Relaxed structures: VSi on amorphous Al2O3

The learned potential PET-MAD made the oxide and the electrode by melting and quenching. DFT then relaxed the atoms toward forces of 0.1 eV/Å.

A periodic stack of oxide and electrode (Al58O87Si44V43), relaxed in r2SCAN:
232
Lattice="10.5 0 0 0 10.5 0 0 0 28.4559" pbc="T T T"
O 8.714 1.885 0.184
O 0.639 6.206 0.314
O 8.889 5.287 0.448
O 6.301 6.175 0.406
O 4.226 9.668 0.393
Al 1.36 2.474 0.483
O 8.702 7.82 0.467
Al 8.268 9.617 0.551
O 3.139 1.983 0.781
Al 4.477 0.776 0.859
O 10.456 3.446 1.079
Al 4.982 5.278 1.139
O 1.636 8.954 1.059
O 0.725 0.954 1.419
Al 7.304 7.225 1.371
O 3.364 5.88 1.463
O 6.796 8.845 1.589
Al 10.281 5.12 1.659
Al 9.014 1.822 1.947
O 8.397 0.125 2.035
O 5.626 0.847 2.178
O 7.64 2.919 2.517
O 5.636 4.53 2.549
Al 1.816 8.981 2.798
O 0.988 5.672 2.868
Al 6.771 10.041 2.869
O 7.244 6.504 2.981
Al 7.51 4.636 3.139
Al 2.669 5.989 3.061
Al 0.806 0.778 3.225
O 9.255 4.999 3.245
Al 6.281 2.055 3.286
O 2.508 0.001 3.422
O 10.03 2.009 3.408
O 0.216 9.528 3.48
O 2.574 7.643 3.704
O 3.187 4.653 4.054
O 7.064 0.763 4.226
Al 5.008 4.448 4.23
O 5.959 8.895 4.156
O 4.985 2.659 4.291
Al 10.484 5.632 4.354
Al 6.477 7.195 4.411
O 6.924 4.293 4.798
O 5.096 6.16 4.82
O 1.217 1.435 5.048
Al 10.363 2.556 5.065
O 0.266 7.2 5.143
Al 10.408 8.978 5.14
Al 2.449 0.23 5.231
O 0.632 4.2 5.283
Al 2.248 7.692 5.556
Al 2.418 4.393 5.682
Al 5.167 9.526 5.677
O 4.113 0.475 5.756
O 1.557 9.303 5.805
Al 7.658 0.813 5.886
O 8.835 2.279 5.899
O 7.443 7.237 5.872
O 9.009 9.749 5.882
Al 4.733 2.153 5.995
O 4.006 8.254 6.085
O 2.68 6.089 6.234
Al 7.544 3.508 6.283
O 3.553 3.339 6.407
O 6.428 2.132 6.534
Al 4.415 6.557 6.461
O 6.609 9.948 6.621
Al 7.868 8.712 6.771
O 8.026 4.719 7.416
O 5.519 6.123 7.628
Al 7.221 6.277 7.622
O 7.949 7.804 8.227
Si 0.554 0.297 8.991
Si 0.351 5.387 9.052
Si 10.166 2.43 9.277
V 8.652 4.312 9.424
Si 0.504 7.673 9.364
Si 2.836 0.326 9.637
Si 2.958 8.386 9.718
Si 2.106 3.766 9.848
Si 6.332 3.24 9.9
V 8.166 7.925 10.198
V 4.001 2.394 10.403
Si 4.25 4.788 10.566
Si 7.038 5.635 10.6
V 5.93 0.952 10.726
Si 8.25 10.405 10.722
V 1.853 6.115 11.071
V 0.633 9.273 11.131
V 1.184 1.731 11.176
V 8.463 2.406 11.163
Si 0.027 4.004 11.191
V 4.813 7.022 11.245
V 9.62 6.494 11.253
Si 6.311 9.05 11.515
V 3.878 10.25 11.92
Si 2.731 8.155 12.046
V 6.247 3.713 12.377
V 2.518 4.018 12.357
V 8.512 4.621 12.531
V 9.119 8.861 12.528
Si 9.62 0.722 12.555
Si 4.722 1.932 12.725
V 7.063 6.8 12.687
V 6.844 0.569 12.968
Si 0.371 5.27 13.203
Si 2.447 1.706 13.275
V 0.676 7.686 13.294
V 0.185 2.77 13.36
V 4.934 8.099 13.44
Si 4.954 5.522 13.455
V 2.73 6.304 13.599
Si 8.12 2.597 13.722
V 1.009 10.287 13.852
Si 7.375 8.862 14.16
Si 2.842 8.765 14.289
V 8.911 6.621 14.351
V 4.123 0.374 14.553
V 3.784 3.563 14.691
V 5.934 2.144 14.872
V 6.774 4.531 14.87
V 8.806 0.608 15.021
Si 9.823 8.784 15.021
V 9.557 4.127 15.23
Si 6.369 6.959 15.169
V 1.485 5.102 15.372
V 1.718 1.964 15.629
Si 6.31 10.392 15.718
V 4.037 6.025 15.825
V 1.627 7.738 16.085
V 4.594 8.595 16.051
Si 2.485 10.141 16.257
Si 7.763 2.732 16.418
Si 4.071 1.867 16.484
Si 8.04 5.635 16.599
V 7.811 8.623 16.585
V 0.104 10.201 16.74
V 10.083 7.016 16.858
Si 10.141 2.179 16.965
Si 2.807 3.874 17.134
V 5.518 3.783 17.161
Si 0.081 4.612 17.343
V 5.856 6.569 17.546
V 8.212 0.502 17.632
Si 3.454 7.371 18.002
V 2.12 1.379 18.067
Si 5.942 9.086 18.231
V 1.386 8.793 18.376
Si 3.755 9.873 18.412
Si 7.996 6.981 18.534
Si 9.344 8.996 18.484
Si 7.045 2.377 18.666
V 1.677 5.793 18.694
Si 4.287 2.373 18.754
Si 4.226 5.207 18.777
Si 0.037 0.497 19.11
Si 0.6 3.115 19.108
Si 10.199 7.072 19.441
Si 9.07 2.163 19.997
O 4.638 4.945 20.664
O 1.806 5.58 20.831
O 9.666 6.878 21.148
O 7.779 4.487 21.379
Al 6.251 5.175 21.422
O 6.104 1.496 21.633
Al 3.268 5.309 21.721
O 6.566 6.895 21.698
Al 0.461 5.938 21.899
O 7.869 9.225 21.871
Al 8.878 3.423 22.13
Al 8.254 7.565 22.065
Al 6.673 10.411 22.119
O 3.868 6.706 22.69
Al 5.323 7.711 22.682
O 5.094 9.45 22.659
O 10.308 4.418 22.781
Al 6.107 2.589 22.966
O 5.711 4.375 23.108
O 2.56 4.597 23.238
O 1.071 6.98 23.193
O 7.907 2.715 23.514
O 8.816 7.085 23.769
O 6.761 0.373 23.873
Al 4.811 0.013 24.041
O 4.677 1.887 24.072
Al 1.027 4.255 24.091
Al 2.624 6.371 24.097
O 6.115 7.194 24.196
O 2.839 0.186 24.456
Al 5.617 5.494 24.491
Al 7.912 1.408 24.689
Al 2.903 1.948 24.701
Al 10.441 7.038 24.682
O 1.244 2.607 24.754
O 3 7.963 25.027
O 1.125 5.666 25.175
Al 7.703 7.14 25.214
O 0.285 8.831 25.172
O 4.055 5.689 25.266
Al 2 9.366 25.349
O 9.439 0.841 25.433
O 6.835 5.518 25.832
O 7.811 8.897 25.784
O 5.087 10.34 25.809
O 6.887 1.92 26.022
Al 5.17 1.577 26.126
Al 0.075 2.133 26.1
Al 9.428 9.613 26.064
O 3.625 2.447 26.233
O 9.322 6.838 26.243
Al 4.09 7.183 26.202
O 9.758 3.542 26.57
Al 6.3 9.36 26.675
O 5.531 7.844 26.819
O 2.005 9.64 27.105
O 0.97 1.497 27.463
Al 6.428 5.03 27.467
O 3.039 7.085 27.635
Al 7.132 1.79 27.831
O 9.757 9.796 27.812
Al 3.731 3.057 27.895
O 7.252 3.611 27.918
O 7.112 10.409 27.857
O 5.274 1.77 27.978
O 4.762 4.494 28.011
Al 9.614 6.649 27.961
Al 9.044 3.617 28.15
O 2.199 3.978 28.152
Al 2.925 8.735 28.319
Al 2.267 5.707 28.424
Al 0.838 10.371 28.372

A periodic stack of oxide and electrode (Al58O87Si44V43), relaxed in r2SCAN:
232
Lattice="10.5 0 0 0 10.5 0 0 0 27.7634" pbc="T T T"
O 2.64 1.694 0.208
O 7.449 2.503 0.202
O 7.108 7.561 0.482
Al 8.583 1.224 0.747
Al 2.414 7.924 0.731
O 2.432 9.731 0.716
O 4.37 8.017 0.94
Al 0.572 9.903 0.941
O 5.406 3.648 1.033
Al 7.236 4.185 1.101
O 0.595 3.151 1.185
Al 1.697 4.649 1.257
O 2.522 6.329 1.507
O 0.723 8.21 1.636
Al 2.671 0.744 1.662
O 0.14 5.357 1.966
O 8.957 0.639 2.319
O 6.893 5.58 2.26
Al 7.447 7.241 2.272
O 1.097 0.46 2.425
O 8.254 3.618 2.419
Al 9.992 3.77 2.429
Al 4.423 3.307 2.472
O 2.911 4.205 2.644
Al 4.73 8.228 2.648
O 3.921 1.551 2.719
Al 0.185 6.939 2.733
O 6.434 8.505 3.038
O 8.988 7.339 3.128
Al 2.918 5.911 3.171
Al 10.233 0.958 3.464
O 4.375 6.766 3.582
O 3.847 9.45 3.57
O 10.307 2.726 3.838
Al 7.287 4.561 3.846
O 5.394 3.723 3.889
O 1.467 6.503 3.954
Al 4.387 0.571 4.114
O 6.117 0.468 4.54
O 9.204 5.14 4.519
Al 6.643 9.249 4.718
O 6.952 6.154 4.793
Al 8.672 6.827 4.997
O 10.128 0.171 5.06
O 7.692 3.207 5.057
Al 9.452 3.56 5.202
Al 5.299 6.608 5.176
O 8.101 8.621 5.391
Al 4.499 3.757 5.5
Al 3.593 8.99 5.463
O 5.291 8.372 5.557
O 3.571 0.26 5.677
Al 6.784 1.811 5.677
O 2.952 2.924 5.72
O 10.259 7.524 5.682
Al 1.323 6.642 5.768
O 4.407 5.389 5.933
Al 9.698 9.166 5.994
O 2.487 7.895 6.054
O 5.259 2.381 6.365
O 10.332 2.705 6.491
O 1.216 5.052 6.45
O 7.938 0.982 6.567
Al 9.635 1.083 6.669
Al 1.529 3.379 6.725
Al 3.651 1.569 6.936
O 9.997 10.079 7.514
O 2.121 2.04 7.846
Si 8.493 6.116 8.006
Si 6.434 5.399 8.882
Si 4.599 0.226 9.053
Si 8.583 4.163 9.331
V 9.36 10.194 9.45
Si 4.277 4.628 9.528
Si 9.291 7.8 9.568
Si 3.34 8.664 9.597
V 2.216 1.541 9.729
Si 1.186 7.786 9.841
Si 8.194 1.849 9.867
Si 1.988 3.961 10.512
V 10.423 5.642 10.457
Si 4.265 2.45 10.64
V 6.417 3.578 10.67
V 7.865 6.199 10.726
V 2.91 6.279 10.876
Si 0.771 10.093 10.893
V 6.273 0.61 11.076
V 5.311 8.639 11.1
Si 5.444 6.124 11.161
Si 3.765 0.172 11.326
Si 8.073 9.094 11.387
Si 0.786 2.235 11.638
V 9.228 3.665 11.643
V 9.3 0.858 11.884
V 2.513 8.578 12.052
V 3.961 4.564 12.236
V 0.238 7.461 12.153
Si 7.463 2.327 12.656
V 6.783 7.445 12.726
V 0.795 4.569 12.753
V 6.712 4.669 12.759
Si 8.995 5.86 12.871
V 1.931 0.379 12.962
V 5.103 1.831 12.951
Si 2.799 2.696 13.11
Si 2.201 6.404 13.265
V 4.616 9.535 13.363
V 7.231 10.421 13.419
V 10.344 9.852 13.509
V 4.571 6.895 13.676
V 8.668 8.247 13.988
V 0.743 2.218 14.185
Si 9.043 1.403 14.442
V 8.79 3.919 14.352
V 1.922 8.601 14.465
Si 5.212 4.536 14.635
V 2.698 4.401 14.819
V 7.351 5.913 14.845
V 10.489 6.603 14.833
Si 6.342 8.537 14.928
V 6.847 2.499 15.096
Si 3.128 0.072 15.201
Si 4.167 2.402 15.208
Si 0.407 4.254 15.296
V 5.518 0.444 15.623
Si 2.749 6.608 15.752
Si 10.11 8.828 15.889
V 8.132 10.249 15.906
V 0.79 0.496 15.991
V 4.212 8.568 16.337
Si 5.362 6.372 16.36
Si 9.2 5.215 16.612
Si 1.806 2.763 16.693
V 7.847 7.377 16.718
V 9.727 2.589 16.874
V 4.069 4.241 16.94
V 1.799 8.5 17.041
V 6.943 4.424 17.157
Si 6.358 9.455 17.319
Si 7.452 1.677 17.403
Si 5.213 2.202 17.376
V 1.157 5.356 17.35
Si 3.031 0.143 17.657
Si 10.067 7.234 17.745
Si 9.688 10.446 17.875
V 3.492 6.506 18.117
Si 5.434 7.819 18.739
V 8.07 8.612 18.737
Si 8.257 3.443 18.924
Si 0.345 3.603 18.913
Si 2.679 4.07 18.869
Si 7.554 6.108 18.936
Si 5.308 5.176 19.058
Si 1.359 7.048 19.191
V 3.065 8.714 19.185
Al 3.758 0.618 20.461
O 5.059 1.927 20.498
O 7.934 0.925 20.749
O 0.169 3.435 20.68
O 8.108 8.7 20.686
O 5.171 4.617 20.806
O 2.58 9.77 20.769
Al 9.181 2.274 20.999
O 10.391 0.884 21.133
Al 6.302 1.006 21.345
O 2.708 1.87 21.301
Al 4.101 3.188 21.324
Al 9.056 10.075 21.264
O 5.13 10.138 21.365
Al 7.798 7.145 21.469
Al 1.153 10.26 21.634
Al 1.55 3.126 21.737
O 5.946 7.267 21.795
O 10.492 8.963 21.912
O 2.757 4.398 22.058
O 7.624 5.333 22.141
Al 5.875 5.543 22.123
Al 5.087 8.702 22.356
O 8.844 2.711 22.779
O 6.563 1.567 22.971
O 8.65 10.224 23.012
O 4.498 3.036 23.188
O 8.406 7.553 23.152
Al 8.56 4.391 23.293
O 1.52 0.071 23.389
O 1.058 2.862 23.454
O 3.642 8.654 23.46
Al 9.679 8.781 23.515
Al 3.618 4.499 23.592
Al 8.17 1.222 23.826
O 5.124 5.476 23.76
O 6.025 9.042 23.844
O 9.982 5.016 24.159
Al 2.139 9.147 24.233
Al 5.532 2.069 24.34
Al 0.833 1.363 24.366
Al 7.375 8.139 24.477
O 0.666 8.219 24.511
Al 0.889 4.135 24.68
O 7.661 4.443 24.846
O 4.42 0.809 24.895
O 2.481 4.965 24.868
Al 4.584 9.515 24.857
O 9.718 0.974 24.96
O 7.007 1.219 25.289
O 8.714 8.964 25.271
Al 6.019 5.178 25.358
O 6.926 6.848 25.653
O 2.947 9.614 25.739
O 1.811 1.713 25.761
O 5.417 3.459 25.778
Al 9.137 4.719 25.921
O 0.025 3.614 26.18
Al 0.431 7.697 26.203
O 5.593 9.096 26.342
Al 9.4 10.315 26.336
Al 3.284 0.838 26.429
O 9.678 6.47 26.435
Al 2.968 5.63 26.519
O 4.711 6.118 26.547
Al 6.443 0.158 26.597
O 2.014 7.142 26.842
Al 8.059 6.745 27.038
O 0.044 9.152 27.099
O 5.075 1.046 27.333
Al 1.062 2.479 27.333
Al 5.455 7.618 27.342
Al 5.744 2.663 27.353
O 2.312 4.321 27.427
O 7.92 5.008 27.395
O 7.952 10.42 27.447
O 10.246 1.005 27.691

A periodic stack of oxide and electrode (Al58O87Si44V43), relaxed in r2SCAN:
232
Lattice="10.5 0 0 0 10.5 0 0 0 28.3378" pbc="T T T"
O 8.736 8.306 0.21
O 6.482 0.013 0.434
O 0.995 0.71 0.383
O 8.657 1.924 0.576
O 6.153 7.343 0.598
Al 6.852 5.765 0.707
Al 9.797 7.03 0.841
Al 7.041 8.82 0.769
Al 10.176 1.437 1.253
Al 2.499 1.286 1.419
Al 3.791 5.927 1.368
O 5.34 4.903 1.451
O 8.454 6.108 1.645
Al 2.274 8.556 1.609
Al 7.485 0.842 1.817
O 0.781 7.449 1.843
O 3.539 2.56 2.183
O 6.386 2.083 2.299
O 3.584 7.515 2.318
O 2.512 5.067 2.382
O 2.564 10.192 2.377
O 0.982 2.029 2.469
Al 5.221 3.313 2.47
O 7.293 9.494 2.455
O 9.245 0.721 2.615
Al 1.322 6.186 3.094
Al 8.564 5.749 3.341
Al 2.75 3.457 3.504
O 10.314 5.365 3.568
Al 10.46 1.249 3.758
O 7.559 4.446 3.856
O 4.461 3.981 3.982
Al 7.187 8.737 4.019
Al 2.587 0.044 4.124
Al 3.9 7.66 4.146
O 8.397 7.348 4.174
O 5.756 7.726 4.305
O 1.988 7.244 4.353
O 2.923 1.694 4.643
O 0.837 10.445 4.617
O 9.962 2.53 4.782
O 1.749 4.207 4.801
O 3.69 9.371 4.83
Al 10.47 4.233 5.016
O 7.283 9.901 5.417
O 4.108 6.414 5.523
O 5.652 1.926 5.63
Al 7.569 4.165 5.578
Al 4.577 4.701 5.554
O 9.1 5.19 5.854
Al 8.906 6.971 5.851
Al 4.004 1.937 6.031
Al 5.794 6.974 5.992
O 6.181 5.131 6.144
Al 1.506 7.299 6.072
O 10.302 7.991 6.098
Al 7.024 1.083 6.173
Al 0.391 9.697 6.217
O 8.024 2.598 6.398
Al 9.758 2.188 6.595
O 3.611 3.611 6.616
O 1.992 8.943 6.622
Al 1.953 4.248 6.667
O 7.442 7.436 6.665
Al 3.724 9.404 6.692
O 9.808 0.444 6.808
O 0.44 3.419 6.873
O 5.225 8.49 6.947
O 1.648 5.888 6.974
O 3.788 0.612 7.23
Al 6.932 9.06 7.173
O 7.11 0.217 7.75
V 8.97 0.067 8.778
Si 4.34 0.879 9.046
Si 2.243 8.557 9.364
Si 0.733 10.369 9.598
V 6.73 0.238 9.868
Si 8.068 8.643 9.947
Si 4.451 9.138 9.934
Si 8.494 1.979 10.057
Si 1.108 6.528 10.107
Si 2.843 2.157 10.314
Si 7.098 5.144 10.605
V 6.038 7.391 10.834
V 0.322 2.027 10.926
V 6.255 2.774 10.985
Si 10.329 4.74 11.038
V 2.284 4.443 11.135
Si 4.695 5.087 11.164
V 3.278 7.155 11.265
V 2.639 10.295 11.414
V 9.491 10.337 11.406
Si 4.967 0.788 11.584
Si 0.93 8.567 11.577
V 8.457 3.508 11.882
Si 7.493 0.944 12.182
V 7.271 8.821 12.316
Si 4.635 8.946 12.493
V 8.389 6.14 12.557
Si 1.954 2.119 12.747
V 4.387 2.896 12.72
V 0.748 6.483 12.713
Si 6.409 4.375 12.954
V 3.053 5.331 13.136
V 5.476 6.753 13.138
Si 9.531 8.306 13.2
V 0.699 10.354 13.322
Si 9.81 1.907 13.39
V 0.581 4.155 13.382
V 2.555 8.103 13.541
V 3.522 0.435 13.586
Si 6.203 10.391 13.937
V 7.04 2.271 14.231
Si 8.655 4.021 14.215
V 8.726 10.404 14.287
Si 2.758 3.631 14.812
Si 7.118 5.918 14.843
V 9.558 6.113 14.784
V 7.588 8.321 14.82
Si 4.768 1.862 15.023
Si 3.928 6.633 15.004
V 5.178 4.325 15.13
Si 1.523 6.229 15.116
V 4.606 9.028 15.173
Si 2.076 9.772 15.188
V 1.215 1.769 15.34
V 10.436 8.259 15.597
Si 10.443 3.957 15.845
V 8.796 1.964 15.947
V 6.464 0.055 16.339
V 5.684 7.088 16.535
V 3.541 0.441 16.646
V 8.032 4.312 16.645
Si 6.39 2.499 16.774
Si 8.366 7.01 16.807
V 2.641 7.958 16.819
Si 8.757 9.877 16.756
V 3.73 2.954 16.917
V 3.312 5.451 17.011
V 0.711 10.417 17.023
V 0.131 5.943 17.249
Si 5.668 4.775 17.48
Si 10.481 2.122 17.663
Si 1.552 3.936 17.684
Si 4.824 9.118 17.717
Si 0.407 8.334 18.129
V 2.278 1.689 18.372
V 5.212 1.187 18.516
V 8.164 1.545 18.536
Si 6.717 7.571 18.649
Si 2.639 9.802 18.675
Si 7.03 9.872 18.82
Si 8.829 4.852 18.925
Si 2.031 6.366 18.91
V 6.726 3.429 19.224
V 4.416 5.938 19.174
Si 4.119 3.418 19.334
Si 10.354 6.686 19.724
Si 6.823 5.761 20.022
O 9.253 1.087 20.21
Al 8.706 9.995 20.947
Al 8.292 2.132 21.255
O 10.339 9.355 21.398
O 3.699 6.508 21.499
O 6.987 3.357 21.616
O 6.99 5.933 21.708
O 5.017 1.143 21.782
O 1.479 1.535 21.85
O 2.889 9.814 21.759
O 5.503 8.745 21.895
O 7.656 0.551 22.023
Al 9.883 7.617 22.022
O 8.222 8.397 21.957
Al 1.182 10.227 22.007
Al 3.273 1.288 22.114
O 3.747 3.321 22.063
Al 3.755 8.233 22.05
Al 5.437 2.824 22.228
O 9.407 3.196 22.23
Al 3.19 5.011 22.381
Al 6.747 7.558 22.369
Al 6.069 10.383 22.422
Al 0.626 2.944 22.628
Al 8.154 4.634 22.584
O 1.424 4.599 22.742
O 9.418 5.92 22.677
O 0.667 7.438 23.432
Al 0.343 5.715 23.694
O 3.397 7.944 23.768
O 1.056 9.992 23.755
O 3.283 1.147 23.924
O 5.629 2.755 23.989
O 3.979 5.252 23.977
O 6.265 7.296 24.057
O 5.751 10.383 24.134
O 7.623 4.728 24.241
O 0.729 2.364 24.3
Al 1.773 8.41 24.505
Al 1.74 0.793 24.71
Al 4.551 6.849 24.727
Al 4.814 1.362 24.856
Al 4.968 4.106 24.99
Al 7.12 6.113 25.126
O 0.15 5.015 25.317
Al 5.777 9.431 25.664
Al 0.473 3.234 25.834
O 5.568 5.562 25.806
O 2.315 9.562 25.848
O 4.07 2.85 25.855
O 2.042 7.016 25.898
O 8.528 6.75 26.045
O 4.64 8.088 26.087
O 4.974 0.363 26.357
O 1.532 1.433 26.381
O 7.3 9.158 26.352
O 10.298 9.354 26.633
O 9.437 3.369 26.703
Al 9.299 5.241 26.704
Al 8.812 8.489 26.727
Al 3.077 8.104 26.909
Al 2.862 2.484 27.019
O 1.793 3.923 26.992
Al 1.666 5.739 27.115
Al 1.223 10.154 27.229
O 6.39 2.488 27.415
Al 7.974 3.027 27.7
O 7.801 4.833 27.836
Al 5.435 1.135 27.859
O 0.007 6.014 27.862
O 3.03 6.355 28.146
O 3.613 1.503 28.291
O 2.328 8.988 28.261

A periodic stack of oxide and electrode (Al58O87Si44V43), relaxed in r2SCAN:
232
Lattice="10.5 0 0 0 10.5 0 0 0 27.8275" pbc="T T T"
O 8.257 3.16 0.309
O 8.305 0.327 0.437
O 5.506 3.101 0.479
O 9.264 5.833 0.549
Al 5.21 5.002 0.807
O 6.07 6.598 0.834
Al 7.828 7.026 0.86
O 4.77 0.512 1.105
O 4.013 8.339 1.085
O 3.431 4.931 1.154
O 1.08 6.199 1.345
Al 3.18 9.997 1.266
Al 0.826 1.816 1.433
Al 2.477 7.42 1.405
Al 6.942 3.074 1.494
O 7.405 8.538 1.828
O 2.34 0.977 1.867
O 1.485 3.298 1.962
Al 5.555 7.977 2.001
O 1.858 8.981 2.142
Al 8.354 0.45 2.189
O 6.369 4.496 2.336
O 9.989 1.18 2.428
O 6.973 1.568 2.439
Al 10.022 6.155 2.439
Al 2.154 4.922 2.493
Al 5.46 0.633 2.715
O 8.213 6.37 2.789
O 2.951 6.603 2.969
O 10.014 7.93 3.014
Al 2.776 2.255 3.107
O 5.366 9.439 3.131
Al 8.29 8.282 3.412
O 3.177 3.908 3.623
O 0.56 5.204 3.587
O 5.659 7.058 3.591
Al 0.895 8.804 3.627
O 4.373 1.529 3.736
Al 6.727 5.592 3.788
O 8.184 10.16 3.768
Al 10.452 1.122 4.13
O 1.588 1.717 4.309
Al 3.235 7.064 4.636
Al 5.838 8.648 4.732
O 0.19 10 4.742
O 1.665 7.871 4.891
O 9.149 1.853 5.049
O 5.611 4.675 5.064
O 7.593 7.973 5.063
Al 3.938 4.242 5.157
O 7.903 5.351 5.247
Al 1.015 4.988 5.282
Al 7.601 0.761 5.374
Al 4.832 1.343 5.523
O 5.997 10.353 5.455
O 2.772 5.572 5.552
O 4.308 8.182 5.586
O 6.527 2.218 5.663
Al 2.095 1.82 6.039
O 3.302 0.376 6.098
O 3.676 2.761 6.078
O 0.961 3.454 6.103
Al 7.008 3.949 6.089
Al 8.668 6.807 6.096
O 10.454 6.056 6.194
Al 9.961 2.599 6.488
Al 0.88 7.539 6.479
Al 10.138 10.067 6.548
O 9.811 8.326 6.594
O 0.536 1.138 6.754
Al 3.593 9.302 6.827
O 8.461 0.192 6.938
O 8.651 3.582 7.07
O 2.183 8.327 7.353
Si 5.766 3.643 8.465
Si 8.374 0.106 8.7
V 8.051 4.379 8.709
V 3.356 3.631 9.054
Si 7.262 6.612 9.106
Si 4.298 10.238 9.096
Si 0.202 10.149 9.244
V 2.167 8.154 9.299
Si 7.214 2.093 9.603
Si 3.571 6.05 9.708
Si 0.949 3.175 9.895
V 1.067 5.77 10.017
Si 7.679 8.732 10.03
V 2.243 1.077 10.178
V 4.786 2.123 10.287
Si 10.474 7.978 10.331
V 9.639 1.65 10.417
V 5.116 7.879 10.426
V 6.069 4.882 10.578
Si 8.47 3.799 10.975
Si 3.149 9.408 11.071
V 2.954 4.034 11.243
Si 5.497 10.421 11.237
V 9.125 6.216 11.412
V 0.839 10.063 11.604
V 2.126 7.09 11.77
V 6.851 1.884 12.04
Si 6.694 6.788 12.103
Si 4.356 6.043 12.196
Si 0.8 4.812 12.334
V 3.429 0.962 12.431
V 7.196 9.188 12.431
Si 9.209 0.521 12.46
V 1.194 2.237 12.548
Si 4.838 3.327 12.643
V 4.663 8.584 12.723
Si 9.654 8.649 12.667
V 9.369 2.942 13.109
V 7.227 4.474 13.059
Si 2.202 9.067 13.452
Si 9.444 5.304 13.792
V 2.961 4.739 13.885
V 0.718 6.945 13.924
V 5.392 0.755 14.141
V 8.165 7.348 14.159
V 0.651 0.431 14.284
Si 7.345 2.32 14.397
V 5.806 5.948 14.405
V 3.563 7.238 14.42
Si 2.88 2.103 14.628
V 8.143 10.387 14.593
Si 6.047 8.694 14.674
V 0.706 3.863 14.812
V 5.245 3.403 15.136
Si 9.904 8.815 15.232
V 3.681 9.881 15.193
Si 9.493 2.078 15.624
V 8.181 4.307 15.599
Si 1.8 5.93 15.899
Si 4.14 5.448 15.991
V 9.83 6.394 16.036
V 1.676 8.467 16.112
Si 7.255 6.432 16.336
Si 1.915 0.62 16.507
Si 5.786 10.186 16.456
V 4.333 1.634 16.73
V 7.166 1.68 16.698
V 2.673 3.669 16.69
V 7.841 8.801 16.735
V 4.975 7.723 16.797
V 9.912 0.071 17.065
Si 0.015 4.251 17.143
V 5.855 4.588 17.443
Si 10.046 8.093 17.837
Si 8.122 3.48 17.998
V 3.754 9.905 17.977
Si 2.904 7.586 18.057
Si 3.525 5.369 18.307
V 8.879 5.749 18.314
Si 1.359 9.411 18.447
Si 7.943 0.153 18.459
Si 2.479 2.013 18.533
Si 6.617 6.752 18.636
Si 6.066 9.013 18.672
Si 5.703 1.052 18.773
Si 4.449 3.129 19.02
Si 0.437 1.002 19.073
O 9.643 5.983 20.161
Al 10.172 7.654 20.634
O 0.304 0.72 20.808
O 3.235 0.237 21.292
O 1.277 8.248 21.32
Al 1.605 10.02 21.315
O 8.068 1.811 21.486
Al 9.529 4.897 21.549
O 9.002 8.375 21.66
Al 9.721 1.737 21.817
O 10.475 3.362 21.771
O 7.789 4.507 21.81
Al 3.915 1.776 21.85
O 1.222 5.711 21.911
O 5.293 2.959 21.968
Al 7.037 2.961 22.246
O 6.448 7.244 22.316
O 2.903 3.166 22.406
Al 1.449 4.099 22.512
Al 2.224 7.069 22.505
O 3.69 8.234 22.675
Al 7.725 8.457 22.827
O 3.707 5.797 22.86
Al 4.428 4.181 23.02
O 9.345 5.774 23.102
Al 7.508 5.888 23.065
O 1.664 10.255 23.119
Al 4.941 7.043 23.261
Al 3.444 9.89 23.269
O 4.351 0.913 23.446
O 9.731 1.062 23.494
O 7.242 9.948 23.485
O 6.095 4.966 23.642
O 6.945 2.189 23.972
Al 8.044 0.792 24.125
O 0.96 4.448 24.186
O 1.352 7.333 24.216
Al 0.675 0.507 24.325
Al 0.082 6.04 24.309
O 7.883 7.368 24.304
Al 5.272 1.919 24.575
O 4.546 3.516 24.718
O 5.308 6.887 25.04
O 3.432 9.236 25.012
O 1.353 1.908 25.208
Al 5.52 5.063 25.408
Al 0.668 3.512 25.618
Al 1.857 8.443 25.599
O 0.92 9.978 25.731
Al 6.926 7.366 25.798
O 8.371 0.564 25.883
O 9.973 5.853 25.973
O 5.109 1.053 26.129
O 9.482 3.23 26.067
O 7.157 5.413 26.256
Al 4.516 9.829 26.26
O 6.113 9.116 26.411
Al 1.775 0.948 26.691
O 1.417 4.532 26.911
Al 8.691 4.697 26.868
O 4.533 4.957 26.87
Al 7.72 9.728 26.979
O 1.713 7.492 27.113
O 8.113 7.973 27.126
Al 9.027 1.764 27.158
O 2.983 2.383 27.3
O 3.021 10.262 27.299
Al 3.044 4.167 27.418
Al 0.571 6.117 27.395
O 0.307 1.452 27.641
Al 4.583 1.76 27.685
